Crystal record: Cu2CrBr6 (R-3)

This crystal was built from Cu2MoBr6 (R-3; itself a constructed crystal) by replacing Mo by Cr.

Method
Structure relaxed by rVV10 in our DFT code. Relaxed separately: r2SCAN+rVV10 (our DFT code).

Computing times, on virtual CPUs of a shared AMD EPYC server
Method | k-points | One run
rVV10 (our DFT code) | 6×6×6 | 70 s on 1 CPU
r2SCAN+rVV10 (our DFT code) | 6×6×6 | 38 s on 2 CPUs
HLE17 (VASP) | 6×6×6 | not given
PBEsol+DMFT (w2dynamics) | 6×6×6 | not given
One run is the wall time to compute the 9-atom cell from scratch, at fixed geometry with those k-points, plus any analysis of its bands, orbitals and charges, which differs between methods. DMFT's k-points and times are for primitive cells, which can have fewer atoms, and one run covers its bands and all the iterations of its loop.

An atom moved by 1.4 Å as the cell relaxed, so its bonds may not be those that it was built with. rVV10 often misses the gap of magnetic compounds like this one. The formation energy's elemental references include the Br2 molecule. The density of states is a broadened average over interpolated bands, and can be 20% or more from the value at the Fermi level itself. Bulk Cu2CrBr6 was computed with parallel spins. At its relaxed geometry under rVV10, the lower of two antiparallel starts ends about 25 meV per magnetic atom higher, and no other order was tried. The geometry comes from the rVV10 functional, which tends to make lattice constants too large, by up to about 3%.

Structure
The crystal is trigonal (R-3). Its primitive cell in JSON:
{"lattice_angstrom": [[-3.2521, -1.8776, -6.0398], [0.0, 3.7552, -6.0398], [3.2521, -1.8776, -6.0398]], "species": ["Cu", "Cu", "Br", "Br", "Br", "Br", "Br", "Br", "Cr"], "fractional": [[0.6672, 0.6672, 0.6672], [0.3328, 0.3328, 0.3328], [0.2388, 0.6012, 0.9173], [0.7612, 0.3988, 0.0827], [0.6012, 0.9173, 0.2388], [0.3988, 0.0827, 0.7612], [0.9173, 0.2388, 0.6012], [0.0827, 0.7612, 0.3988], [0.0, 0.0, 0.0]]}

Properties
Formation energy (eV/atom): rVV10 gives −0.749, r2SCAN+rVV10 gives −0.876
Spin moment per atom (μB): rVV10 gives 0.44, r2SCAN+rVV10 gives 0.44
Volume per atom (Å³): rVV10 gives 24.59, r2SCAN+rVV10 gives 23.95
Density of states at E_F (states/eV per atom): rVV10 gives 0.92, r2SCAN+rVV10 gives 0.76

It has no band gap in rVV10, and the states at the Fermi level are mainly Cu d and Br p. LDA in the program GPAW disagrees on the spin moment per atom, giving 0.24 μB. The hybrid HSEsol in our DFT code has no result, as its electronic state failed the program's own checks. The hybrid HSE06 in our DFT code has no result, as its electronic state failed the program's own checks. Dynamical mean-field theory (PBEsol+DMFT in w2dynamics; U = 5.7 eV and J = 0.7 eV on Cr d; U = 9.4 eV and J = 0.98 eV on Cu d; a static U of 3 eV on Br p) describes the paramagnet at 600 K. Such results depend on U and J, and some true Mott insulators stay metals. The paramagnet is a bad metal, in which d electrons of Cr scatter too strongly to form quasiparticles, so it has no mass enhancement. It has unscreened d moments of up to 2.3 μB.

Stability
At 0 K, rVV10 finds it unstable against strain.